Relaxed surfaces of BaTi6O12 (I4/m)

Miller indices refer to the conventional cell with roughly a = 10.2 Å, c = 8.9 Å. A slab's termination, or an adsorbate's site, needn't be the most stable one. Unless it was free, the lattice is the bulk crystal's, which may come from another functional.

A (110) slab with H2O added as an adsorbate (4 Ba, 2 H, 49 O and 24 Ti atoms, net moment 8 μB), relaxed in r2SCAN+U with the first 22 atoms held:
79
Lattice="8.4605 0 0 -3.7699 7.5741 0 0 0 30.1857" pbc="T T F"
O 6.39 1.292 7.005
O -0.469 3.791 6.997
O 0.933 6.419 6.964
Ba 0.577 1.4 7.123
Ti 5.093 0.388 7.94
Ti -0.293 5.377 7.896
Ti 6.457 3 8.107
O -2.163 4.995 8.437
O 4.612 2.241 8.53
O -0.66 7.42 8.541
O 1.93 2.264 9.239
O 3.435 4.759 9.237
O -3.347 7.453 9.215
O -0.877 2.307 9.441
O 0.591 4.8 9.406
O 2.267 7.415 9.41
Ti 3.643 3.037 9.946
Ti 5.21 5.506 9.936
Ti 2.147 0.39 10.021
Ti 2.124 5.656 10.412
Ti 7.554 0.563 10.541
Ti 0.662 3.166 10.49
O 3.553 1.278 11.026
O 5.131 3.739 10.951
O -1.684 6.339 11.004
O 0.652 1.358 11.345
O 3.877 6.403 11.29
O 2.237 3.779 11.364
O 6.316 1.252 11.809
O -0.491 3.85 11.852
O 1.039 6.364 11.889
Ti 4.618 0.669 12.496
Ti 6.158 3.168 12.48
Ti -0.754 5.665 12.532
O 4.466 2.393 13.433
O -2.335 5.01 13.427
O -0.752 7.449 13.419
Ba 3.405 5.506 13.827
Ba 1.36 2.149 13.875
O 5.516 0.148 14.25
O 0.14 5.06 14.248
O 7.002 2.66 14.263
Ti 5.363 1.86 15.152
Ti -1.436 4.403 15.179
Ti 0.079 6.933 15.197
O 3.648 1.281 15.834
O 5.232 3.769 15.795
O -1.708 6.205 15.867
O 0.816 1.181 16.352
O 2.405 3.748 16.383
O 3.978 6.314 16.379
O 6.411 1.35 16.673
O -0.463 3.759 16.694
O 1.055 6.229 16.689
Ti -2.843 7.002 17.132
Ti 4.138 4.441 17.247
Ti 2.519 1.895 17.297
Ti 2.565 7.143 17.632
Ti -0.536 2.032 17.655
Ti 1.178 4.562 17.665
O 2.466 0.131 18.307
O 4.08 2.691 18.325
O 1.126 2.742 18.448
O 5.624 5.331 18.363
O 8.104 0.266 18.456
O 2.772 5.257 18.504
O 6.882 2.679 19.147
O 0.027 5.235 19.129
O 5.362 0.174 19.238
Ti -1.748 4.58 19.626
Ti -0.317 7.155 19.718
Ti 4.97 2.156 19.781
H 0.707 1.893 20.266
Ba 4.172 6.459 20.582
O 3.666 1.172 20.713
O 5.27 3.804 20.654
O -1.619 6.171 20.694
O 0.766 1.355 21.075
H 1.729 1.312 21.218

A (110) slab with NH3 added as an adsorbate (4 Ba, 3 H, 1 N, 48 O and 24 Ti atoms, net moment 8 μB), relaxed in r2SCAN+U with the first 22 atoms held:
80
Lattice="8.4605 0 0 -3.7699 7.5741 0 0 0 30.1857" pbc="T T F"
O 6.39 1.292 7.005
O -0.469 3.791 6.997
O 0.933 6.419 6.964
Ba 0.577 1.4 7.123
Ti 5.093 0.388 7.94
Ti -0.293 5.377 7.896
Ti 6.457 3 8.107
O -2.163 4.995 8.437
O 4.612 2.241 8.53
O -0.66 7.42 8.541
O 1.93 2.264 9.239
O 3.435 4.759 9.237
O -3.347 7.453 9.215
O -0.877 2.307 9.441
O 0.591 4.8 9.406
O 2.267 7.415 9.41
Ti 3.643 3.037 9.946
Ti 5.21 5.506 9.936
Ti 2.147 0.39 10.021
Ti 2.124 5.656 10.412
Ti 7.554 0.563 10.541
Ti 0.662 3.166 10.49
O 3.545 1.282 11.035
O 5.122 3.74 10.962
O -1.692 6.35 11.017
O 0.649 1.359 11.342
O 3.875 6.405 11.291
O 2.235 3.776 11.36
O 6.314 1.265 11.797
O -0.497 3.857 11.838
O 1.032 6.37 11.88
Ti 4.632 0.672 12.487
Ti 6.163 3.178 12.489
Ti -0.753 5.656 12.534
O -0.726 7.446 13.441
O 4.497 2.372 13.454
O -2.314 5.004 13.459
Ba 1.368 2.07 13.875
Ba 3.407 5.474 13.853
O 5.567 0.124 14.217
O 7.055 2.639 14.243
O 0.179 5.038 14.229
Ti 5.455 1.808 15.156
Ti -1.356 4.37 15.195
Ti 0.139 6.915 15.187
O 5.327 3.708 15.824
O 3.734 1.237 15.884
O -1.586 6.155 15.925
O 1.009 1.127 16.441
O 2.5 3.624 16.364
O 4.105 6.254 16.398
O 6.563 1.275 16.619
O 1.227 6.161 16.576
O -0.351 3.692 16.666
Ti -2.757 6.832 17.245
Ti 2.576 1.937 17.266
Ti 4.255 4.379 17.273
Ti 2.641 7.105 17.643
Ti -0.452 1.961 17.703
Ti 1.187 4.578 17.669
O 2.536 0.2 18.307
O 4.064 2.64 18.34
O 5.695 5.29 18.405
O 8.186 0.207 18.503
O 1.201 2.761 18.453
O 2.842 5.195 18.47
O 6.898 2.571 19.094
O 0.155 5.327 19.057
O 5.425 0.133 19.184
Ti -0.275 7.168 19.733
Ti 5.047 2.104 19.787
Ti -1.486 4.44 19.874
H 0.731 3.088 20.513
Ba 4.273 6.088 20.468
O 5.316 3.654 20.74
O -1.501 6.22 20.75
O 3.82 1.121 20.766
N 0.092 3.481 21.21
H -0.221 2.731 21.815
H 0.613 4.127 21.788

A (110) slab with NH3 added as an adsorbate (4 Ba, 3 H, 1 N, 48 O and 24 Ti atoms, net moment 8 μB), relaxed in r2SCAN+U with the first 22 atoms held:
80
Lattice="8.4605 0 0 -3.7699 7.5741 0 0 0 30.1857" pbc="T T F"
O 6.39 1.292 7.005
O -0.469 3.791 6.997
O 0.933 6.419 6.964
Ba 0.577 1.4 7.123
Ti 5.093 0.388 7.94
Ti -0.293 5.377 7.896
Ti 6.457 3 8.107
O -2.163 4.995 8.437
O 4.612 2.241 8.53
O -0.66 7.42 8.541
O 1.93 2.264 9.239
O 3.435 4.759 9.237
O -3.347 7.453 9.215
O -0.877 2.307 9.441
O 0.591 4.8 9.406
O 2.267 7.415 9.41
Ti 3.643 3.037 9.946
Ti 5.21 5.506 9.936
Ti 2.147 0.39 10.021
Ti 2.124 5.656 10.412
Ti 7.554 0.563 10.541
Ti 0.662 3.166 10.49
O 5.136 3.731 10.946
O 3.556 1.276 11.025
O -1.68 6.341 11.004
O 0.651 1.357 11.338
O 3.88 6.402 11.284
O 2.239 3.775 11.356
O 6.324 1.247 11.825
O -0.483 3.845 11.865
O 1.045 6.361 11.902
Ti 4.618 0.668 12.491
Ti 6.157 3.171 12.483
Ti -0.763 5.659 12.537
O 4.467 2.387 13.429
O -2.343 5.013 13.423
O -0.751 7.453 13.417
Ba 3.398 5.517 13.827
Ba 1.346 2.135 13.882
O 5.513 0.148 14.263
O 6.99 2.67 14.277
O 0.125 5.065 14.263
Ti 5.356 1.855 15.152
Ti -1.442 4.408 15.191
Ti 0.064 6.944 15.199
O 3.626 1.296 15.831
O 5.21 3.781 15.788
O -1.725 6.212 15.863
O 0.806 1.199 16.363
O 2.389 3.757 16.373
O 3.955 6.31 16.384
O 6.404 1.366 16.682
O -0.482 3.77 16.707
O 1.025 6.234 16.698
Ti 4.117 4.437 17.231
Ti -2.841 6.999 17.155
Ti 2.509 1.912 17.297
Ti 2.559 7.145 17.617
Ti -0.535 2.021 17.671
Ti 1.15 4.57 17.665
O 2.473 0.151 18.308
O 4.07 2.699 18.338
O 1.125 2.757 18.429
O 5.605 5.311 18.362
O 8.099 0.263 18.474
O 2.752 5.247 18.493
O 5.36 0.17 19.236
O 6.892 2.687 19.162
O 0.024 5.235 19.158
Ti -1.757 4.593 19.63
Ti -0.331 7.175 19.734
Ti 4.98 2.146 19.78
H 0.407 1.825 20.552
Ba 4.065 6.333 20.557
O 3.681 1.177 20.719
O 5.283 3.795 20.674
O -1.66 6.199 20.682
N 0.396 1.342 21.452
H 1.38 1.21 21.681
H 0.029 2.012 22.121

A (110) slab with NH3 added as an adsorbate (4 Ba, 3 H, 1 N, 48 O and 24 Ti atoms, net moment 8 μB), relaxed in r2SCAN+U with the first 22 atoms held:
80
Lattice="8.4605 0 0 -3.7699 7.5741 0 0 0 30.1857" pbc="T T F"
O 6.39 1.292 7.005
O -0.469 3.791 6.997
O 0.933 6.419 6.964
Ba 0.577 1.4 7.123
Ti 5.093 0.388 7.94
Ti -0.293 5.377 7.896
Ti 6.457 3 8.107
O -2.163 4.995 8.437
O 4.612 2.241 8.53
O -0.66 7.42 8.541
O 1.93 2.264 9.239
O 3.435 4.759 9.237
O -3.347 7.453 9.215
O -0.877 2.307 9.441
O 0.591 4.8 9.406
O 2.267 7.415 9.41
Ti 3.643 3.037 9.946
Ti 5.21 5.506 9.936
Ti 2.147 0.39 10.021
Ti 2.124 5.656 10.412
Ti 7.554 0.563 10.541
Ti 0.662 3.166 10.49
O 3.551 1.281 11.024
O 5.128 3.738 10.955
O -1.688 6.344 11.009
O 0.648 1.359 11.342
O 3.876 6.404 11.289
O 2.236 3.777 11.354
O 6.313 1.264 11.804
O -0.492 3.849 11.852
O 1.03 6.37 11.885
Ti 4.624 0.662 12.476
Ti 6.161 3.183 12.481
Ti -0.765 5.649 12.531
O 4.479 2.386 13.439
O -0.748 7.453 13.423
O -2.327 5.007 13.451
Ba 1.33 2.109 13.938
Ba 3.412 5.502 13.864
O 5.537 0.141 14.218
O 0.158 5.051 14.236
O 7.021 2.647 14.255
Ti 5.402 1.846 15.116
Ti -1.389 4.394 15.213
Ti 0.086 6.927 15.161
O 5.285 3.735 15.823
O 3.709 1.256 15.862
O -1.64 6.174 15.914
O 2.458 3.714 16.41
O 4.028 6.256 16.422
O 0.888 1.159 16.463
O 6.453 1.268 16.63
O -0.352 3.687 16.643
O 1.158 6.239 16.611
Ti 2.612 1.856 17.306
Ti 4.243 4.438 17.296
Ti -2.775 6.832 17.291
Ti -0.522 1.907 17.595
Ti 1.207 4.622 17.565
Ti 2.629 7.108 17.663
O 2.488 0.138 18.374
O 4.105 2.719 18.373
O 8.135 0.209 18.532
O 2.793 5.224 18.509
O 5.641 5.269 18.451
O 1.163 2.763 18.561
O 6.885 2.624 19.045
O 0.068 5.28 19.021
O 5.385 0.147 19.195
H 0.998 2.879 19.543
Ti 5.053 2.115 19.772
Ti -0.283 7.145 19.759
Ti -1.344 4.337 19.984
Ba 4.286 6.065 20.519
O 3.78 1.142 20.734
O 5.439 3.679 20.761
O -1.493 6.104 20.776
N 0.079 3.444 21.072
H -0.197 2.645 21.631
H 0.66 4.033 21.659

A (110) slab with NH3 added as an adsorbate (4 Ba, 3 H, 1 N, 48 O and 24 Ti atoms, net moment 8 μB), relaxed in r2SCAN+U with the first 22 atoms held:
80
Lattice="8.4605 0 0 -3.7699 7.5741 0 0 0 30.1857" pbc="T T F"
O 6.39 1.292 7.005
O -0.469 3.791 6.997
O 0.933 6.419 6.964
Ba 0.577 1.4 7.123
Ti 5.093 0.388 7.94
Ti -0.293 5.377 7.896
Ti 6.457 3 8.107
O -2.163 4.995 8.437
O 4.612 2.241 8.53
O -0.66 7.42 8.541
O 1.93 2.264 9.239
O 3.435 4.759 9.237
O -3.347 7.453 9.215
O -0.877 2.307 9.441
O 0.591 4.8 9.406
O 2.267 7.415 9.41
Ti 3.643 3.037 9.946
Ti 5.21 5.506 9.936
Ti 2.147 0.39 10.021
Ti 2.124 5.656 10.412
Ti 7.554 0.563 10.541
Ti 0.662 3.166 10.49
O 3.55 1.281 11.029
O 5.126 3.742 10.958
O -1.689 6.342 11.009
O 0.652 1.357 11.345
O 3.875 6.404 11.293
O 2.236 3.779 11.366
O 6.314 1.264 11.798
O -0.494 3.852 11.846
O 1.034 6.369 11.88
Ti 4.626 0.67 12.491
Ti 6.16 3.176 12.483
Ti -0.754 5.662 12.533
O 4.483 2.386 13.445
O -2.326 5.009 13.447
O -0.743 7.452 13.428
Ba 3.403 5.481 13.846
Ba 1.352 2.108 13.863
O 5.539 0.14 14.226
O 0.157 5.055 14.235
O 7.031 2.65 14.25
Ti 5.415 1.835 15.152
Ti -1.398 4.391 15.189
Ti 0.103 6.932 15.188
O 5.282 3.738 15.811
O 3.688 1.265 15.866
O -1.635 6.183 15.906
O 0.957 1.162 16.424
O 2.45 3.653 16.352
O 4.06 6.279 16.386
O 6.508 1.304 16.629
O 1.171 6.194 16.595
O -0.404 3.728 16.68
Ti -2.795 6.857 17.238
Ti 2.528 1.96 17.256
Ti 4.203 4.404 17.264
Ti 2.607 7.13 17.636
Ti -0.486 1.982 17.692
Ti 1.139 4.597 17.666
O 2.502 0.219 18.279
O 4.036 2.654 18.31
O 5.654 5.307 18.38
O 8.155 0.228 18.498
O 1.17 2.779 18.453
O 2.798 5.215 18.47
O 6.866 2.577 19.095
O 0.105 5.345 19.057
O 5.393 0.15 19.186
Ti -0.323 7.196 19.725
Ti 5.015 2.123 19.761
Ti -1.539 4.46 19.846
Ba 4.224 6.129 20.469
H 0.682 3.149 20.574
O 3.774 1.154 20.742
O 5.275 3.684 20.715
O -1.561 6.268 20.727
N 0.005 3.54 21.232
H -0.327 2.791 21.827
H 0.482 4.207 21.825

A (110) slab (4 Ba, 48 O and 24 Ti atoms, net moment 8 μB), relaxed in r2SCAN+U with the first 22 atoms held:
76
Lattice="8.4605 0 0 -3.7699 7.5741 0 0 0 30.1857" pbc="T T F"
O 6.39 1.292 7.005
O -0.469 3.791 6.997
O 0.933 6.419 6.964
Ba 0.577 1.4 7.123
Ti 5.093 0.388 7.94
Ti -0.293 5.377 7.896
Ti 6.457 3 8.107
O -2.163 4.995 8.437
O 4.612 2.241 8.53
O -0.66 7.42 8.541
O 1.93 2.264 9.239
O 3.435 4.759 9.237
O -3.347 7.453 9.215
O -0.877 2.307 9.441
O 0.591 4.8 9.406
O 2.267 7.415 9.41
Ti 3.643 3.037 9.946
Ti 5.21 5.506 9.936
Ti 2.147 0.39 10.021
Ti 2.124 5.656 10.412
Ti 7.554 0.563 10.541
Ti 0.662 3.166 10.49
O 3.554 1.279 11.025
O 5.13 3.739 10.953
O -1.685 6.34 11.005
O 0.654 1.356 11.343
O 3.876 6.403 11.291
O 2.238 3.778 11.365
O 6.319 1.26 11.807
O -0.489 3.848 11.854
O 1.04 6.364 11.888
Ti 4.623 0.67 12.493
Ti 6.159 3.175 12.484
Ti -0.759 5.661 12.536
O 4.476 2.391 13.433
O -2.337 5.013 13.432
O -0.75 7.455 13.416
Ba 3.396 5.484 13.827
Ba 1.347 2.116 13.861
O 5.52 0.147 14.242
O 7.013 2.662 14.266
O 0.135 5.064 14.251
Ti 5.386 1.851 15.155
Ti -1.425 4.404 15.195
Ti 0.076 6.95 15.192
O 3.641 1.291 15.838
O 5.236 3.767 15.787
O -1.686 6.21 15.874
O 2.398 3.68 16.344
O 0.909 1.182 16.41
O 4.006 6.308 16.365
O 1.096 6.211 16.635
O 6.461 1.347 16.656
O -0.472 3.768 16.724
Ti 4.144 4.417 17.237
Ti -2.85 6.912 17.184
Ti 2.504 1.982 17.255
Ti 2.555 7.156 17.632
Ti -0.518 2.006 17.721
Ti 1.106 4.607 17.701
O 2.481 0.223 18.247
O 4.024 2.665 18.289
O 5.603 5.338 18.322
O 1.152 2.785 18.429
O 8.113 0.246 18.484
O 2.763 5.236 18.465
O 0.069 5.325 19.133
O 5.357 0.17 19.189
O 6.866 2.599 19.158
Ti -1.677 4.537 19.695
Ti -0.378 7.22 19.727
Ti 4.977 2.144 19.767
Ba 4.125 6.193 20.494
O 3.73 1.18 20.73
O 5.216 3.751 20.657
O -1.672 6.308 20.661
